Relaxed structures: Cu2GeP2

In Cu2GeP2, every P atom was replaced by As or Sb. Each began in the structure of Cu2GeP2, and the atoms and the lattice relaxed within its symmetry.

Cu2GeAs2 (I-42d), unstable to distortion according to a learned potential, relaxed in PBEsol (VASP):
{"group": "I-42d", "cell": {"a": 6.681, "c": 8.202}, "sites": [["As", "8d", 0.2156, 0.75, 0.125], ["Cu", "8d", 0.0704, 0.25, 0.625], ["Ge", "4a", 0, 0, 0]]}

Cu2GeSb2 (I-42d), unstable to distortion according to a learned potential, relaxed in PBEsol (VASP):
{"group": "I-42d", "cell": {"a": 7.134, "c": 8.904}, "sites": [["Cu", "8d", 0.0814, 0.25, 0.625], ["Ge", "4a", 0, 0, 0], ["Sb", "8d", 0.2246, 0.75, 0.125]]}

Cu2GeAs2 (I-42d), held on the lattice of Cu2GeP2, relaxed in r2SCAN (VASP):
{"group": "I-42d", "cell": {"a": 6.437, "c": 7.888}, "sites": [["As", "8d", 0.2141, 0.75, 0.125], ["Cu", "8d", 0.068, 0.25, 0.625], ["Ge", "4a", 0, 0, 0]]}

Cu2GeAs2 (I-42d), held on the lattice of Cu2GeP2, relaxed in PBEsol (VASP):
{"group": "I-42d", "cell": {"a": 6.419, "c": 7.796}, "sites": [["As", "8d", 0.2157, 0.75, 0.125], ["Cu", "8d", 0.0677, 0.25, 0.625], ["Ge", "4a", 0, 0, 0]]}
